Relaxed crystal structures

Rb4SrCl6 (R-3c), relaxed in r2SCAN+rVV10:
{"group": "R-3c", "cell": {"a": 12.629, "c": 15.766}, "sites": [["Rb", "6a", 0, 0, 0.25], ["Rb", "18e", 0.374, 0, 0.25], ["Sr", "6b", 0, 0, 0], ["Cl", "36f", 0.0301, 0.1964, 0.3945]]}

Rb4MgCl6 (R-3c), relaxed in r2SCAN+rVV10:
{"group": "R-3c", "cell": {"a": 12.202, "c": 15.452}, "sites": [["Rb", "6a", 0, 0, 0.25], ["Rb", "18e", 0.3688, 0, 0.25], ["Mg", "6b", 0, 0, 0], ["Cl", "36f", 0.0245, 0.1813, 0.4051]]}

Rb3LiMgCl6 (R-3c), relaxed in r2SCAN+rVV10:
{"group": "R-3c", "cell": {"a": 12.356, "c": 13.338}, "sites": [["Li", "6a", 0, 0, 0.25], ["Rb", "18e", 0.38, 0, 0.25], ["Mg", "6b", 0, 0, 0], ["Cl", "36f", 0.0267, 0.1716, 0.3844]]}

Rb4CaF6 (R-3c), relaxed in r2SCAN+rVV10:
{"group": "R-3c", "cell": {"a": 10.597, "c": 13.376}, "sites": [["Rb", "6a", 0, 0, 0.25], ["Rb", "18e", 0.3612, 0, 0.25], ["Ca", "6b", 0, 0, 0], ["F", "36f", 0.023, 0.1822, 0.4019]]}

Rb4MgF6 (R-3c), relaxed in r2SCAN+rVV10:
{"group": "R-3c", "cell": {"a": 10.295, "c": 13.165}, "sites": [["Rb", "6a", 0, 0, 0.25], ["Rb", "18e", 0.3601, 0, 0.25], ["Mg", "6b", 0, 0, 0], ["F", "36f", 0.018, 0.1683, 0.4112]]}

Rb4CaCl6 (R-3c), relaxed in r2SCAN+rVV10:
{"group": "R-3c", "cell": {"a": 12.448, "c": 15.63}, "sites": [["Rb", "6a", 0, 0, 0.25], ["Rb", "18e", 0.3725, 0, 0.25], ["Ca", "6b", 0, 0, 0], ["Cl", "36f", 0.0284, 0.1908, 0.3987]]}

Rb3NaSrCl6 (R-3c), relaxed in r2SCAN+rVV10:
{"group": "R-3c", "cell": {"a": 12.673, "c": 14.589}, "sites": [["Na", "6a", 0, 0, 0.25], ["Rb", "18e", 0.3813, 0, 0.25], ["Sr", "6b", 0, 0, 0], ["Cl", "36f", 0.0272, 0.187, 0.3804]]}

Cs4MgI6 (R-3c), relaxed in r2SCAN:
{"group": "R-3c", "cell": {"a": 14.456, "c": 18.333}, "sites": [["Cs", "6a", 0, 0, 0.25], ["Cs", "18e", 0.3712, 0, 0.25], ["Mg", "6b", 0, 0, 0], ["I", "36f", 0.0247, 0.181, 0.4059]]}

Cs4MgCl6 (R-3c), relaxed in r2SCAN+rVV10:
{"group": "R-3c", "cell": {"a": 12.649, "c": 16.354}, "sites": [["Cs", "6a", 0, 0, 0.25], ["Cs", "18e", 0.3615, 0, 0.25], ["Mg", "6b", 0, 0, 0], ["Cl", "36f", 0.0181, 0.1735, 0.4099]]}

CsK3MgI6 (R-3c), relaxed in r2SCAN:
{"group": "R-3c", "cell": {"a": 13.587, "c": 18.3}, "sites": [["Cs", "6a", 0, 0, 0.25], ["K", "18e", 0.4028, 0, 0.25], ["Mg", "6b", 0, 0, 0], ["I", "36f", 0.0468, 0.1998, 0.4079]]}

Rb6OCl4 (R-3c), relaxed in r2SCAN:
{"group": "R-3c", "cell": {"a": 12.611, "c": 15.917}, "sites": [["Cl", "6a", 0, 0, 0.25], ["Cl", "18e", 0.3759, 0, 0.25], ["O", "6b", 0, 0, 0], ["Rb", "36f", 0.0287, 0.1859, 0.4012]]}

Rb4MgBr6 (R-3c), relaxed in r2SCAN+rVV10:
{"group": "R-3c", "cell": {"a": 12.832, "c": 16.161}, "sites": [["Rb", "6a", 0, 0, 0.25], ["Rb", "18e", 0.3724, 0, 0.25], ["Mg", "6b", 0, 0, 0], ["Br", "36f", 0.0273, 0.1852, 0.4031]]}
